Relaxed surfaces of CuSeSrBaGaO3 (P4/nmm)

Miller indices refer to the conventional cell with roughly a = 4.0 Å, c = 16.3 Å. A slab's termination, or an adsorbate's site, needn't be the most stable one. Unless it was free, the lattice is the bulk crystal's, which may come from another functional.

A (001) slab (2 Ba, 2 Cu, 2 Ga, 6 O, 2 Se and 2 Sr atoms), relaxed in r2SCAN+rVV10:
16
Lattice="3.9473 0 0 0 3.9473 0 0 0 29.4973" pbc="T T F"
O 0.987 0.987 7.906
Ba 2.961 2.961 8.059
Ga 0.987 0.987 9.776
O 2.961 0.987 10.133
O 0.987 2.961 10.133
Sr 2.961 2.961 11.726
Se 0.987 0.987 13.234
Cu 2.961 0.987 14.749
Cu 0.987 2.961 14.749
Se 2.961 2.961 16.263
Sr 0.987 0.987 17.771
O 2.961 0.987 19.364
O 0.987 2.961 19.364
Ga 2.961 2.961 19.722
Ba 0.987 0.987 21.438
O 2.961 2.961 21.591

A (001) slab (4 Ba, 4 Cu, 4 Ga, 12 O, 4 Se and 4 Sr atoms), relaxed in r2SCAN+rVV10 with the first 18 atoms held:
32
Lattice="3.9473 0 0 0 3.9473 0 0 0 45.7255" pbc="T T F"
Cu 2.961 0.987 14.749
Cu 0.987 2.961 14.749
Se 2.961 2.961 16.262
Sr 0.987 0.987 17.767
O 2.961 0.987 19.355
O 0.987 2.961 19.355
Ga 2.961 2.961 19.708
Ba 0.987 0.987 21.427
O 2.961 2.961 21.597
O 0.987 0.987 24.128
Ba 2.961 2.961 24.299
Ga 0.987 0.987 26.018
O 2.961 0.987 26.371
O 0.987 2.961 26.371
Sr 2.961 2.961 27.958
Se 0.987 0.987 29.464
Cu 2.961 0.987 30.977
Cu 0.987 2.961 30.977
O 0.987 0.987 7.906
Ba 2.961 2.961 8.059
Ga 0.987 0.987 9.776
O 2.961 0.987 10.133
O 0.987 2.961 10.133
Sr 2.961 2.961 11.726
Se 0.987 0.987 13.234
Se 2.961 2.961 32.492
Sr 0.987 0.987 33.999
O 2.961 0.987 35.592
O 0.987 2.961 35.592
Ga 2.961 2.961 35.95
Ba 0.987 0.987 37.666
O 2.961 2.961 37.819
